Relaxed crystal structures

ScMgAl2 (P4/mmm), relaxed in r2SCAN:
{"group": "P4/mmm", "cell": {"a": 4.224, "c": 4.172}, "sites": [["Sc", "1a", 0, 0, 0], ["Mg", "1c", 0.5, 0.5, 0], ["Al", "2e", 0, 0.5, 0.5]]}

Sc2MgAl5 (P4/mmm), relaxed in r2SCAN:
{"group": "P4/mmm", "cell": {"a": 4.143, "c": 8.295}, "sites": [["Sc", "1a", 0, 0, 0], ["Sc", "1b", 0, 0, 0.5], ["Mg", "1c", 0.5, 0.5, 0], ["Al", "1d", 0.5, 0.5, 0.5], ["Al", "4i", 0, 0.5, 0.2533]]}

Sc3CuAl3Si2 (P-62m), relaxed in r2SCAN:
{"group": "P-62m", "cell": {"a": 6.637, "c": 3.945}, "sites": [["Sc", "3f", 0.4084, 0, 0], ["Cu", "1a", 0, 0, 0], ["Al", "3g", 0.7589, 0, 0.5], ["Si", "2d", "1/3", "2/3", 0.5]]}

Sc3NiAl3Si2 (P-62m), relaxed in r2SCAN:
{"group": "P-62m", "cell": {"a": 6.565, "c": 3.96}, "sites": [["Sc", "3f", 0.4093, 0, 0], ["Ni", "1a", 0, 0, 0], ["Al", "3g", 0.763, 0, 0.5], ["Si", "2d", "1/3", "2/3", 0.5]]}

ScAl2Ge2 (P-3m1), relaxed in r2SCAN:
{"group": "P-3m1", "cell": {"a": 4.163, "c": 6.385}, "sites": [["Sc", "1a", 0, 0, 0], ["Al", "2d", "1/3", "2/3", 0.3525], ["Ge", "2d", "1/3", "2/3", 0.7545]]}

Sc2ZnAl3Ge4 (Pm), relaxed in r2SCAN:
{"group": "Pm", "cell": {"a": 7.121, "b": 4.106, "c": 6.507, "beta": 90.01}, "sites": [["Sc", "1a", 0, 0, 0], ["Sc", "1b", 0.4939, 0.5, 0.001], ["Zn", "1a", 0.3276, 0, 0.354], ["Al", "1b", 0.8326, 0.5, 0.3534], ["Al", "1a", 0.6597, 0, 0.6354], ["Al", "1b", 0.167, 0.5, 0.6321], ["Ge", "1a", 0.3297, 0, 0.7592], ["Ge", "1b", 0.8306, 0.5, 0.7534], ["Ge", "1a", 0.6625, 0, 0.2404], ["Ge", "1b", 0.164, 0.5, 0.2387]]}

ScAl2Ge2 (P-3m1), relaxed in PBEsol:
{"group": "P-3m1", "cell": {"a": 4.174, "c": 6.256}, "sites": [["Sc", "1a", 0, 0, 0], ["Al", "2d", "1/3", "2/3", 0.3489], ["Ge", "2d", "1/3", "2/3", 0.759]]}

ScCo3Al2 (P-3m1), relaxed in r2SCAN:
{"group": "P-3m1", "cell": {"a": 4.137, "c": 10.18}, "sites": [["Sc", "2d", "1/3", "2/3", 0.1694], ["Co", "2c", 0, 0, 0.2613], ["Co", "2d", "1/3", "2/3", 0.4231], ["Co", "2d", "1/3", "2/3", 0.9145], ["Al", "1a", 0, 0, 0], ["Al", "1b", 0, 0, 0.5], ["Al", "2d", "1/3", "2/3", 0.6616]]}

ScCo3Al2 (P-3m1), relaxed in PBEsol:
{"group": "P-3m1", "cell": {"a": 4.105, "c": 10.095}, "sites": [["Sc", "2d", "1/3", "2/3", 0.1692], ["Co", "2c", 0, 0, 0.26], ["Co", "2d", "1/3", "2/3", 0.4226], ["Co", "2d", "1/3", "2/3", 0.915], ["Al", "1a", 0, 0, 0], ["Al", "1b", 0, 0, 0.5], ["Al", "2d", "1/3", "2/3", 0.6624]]}
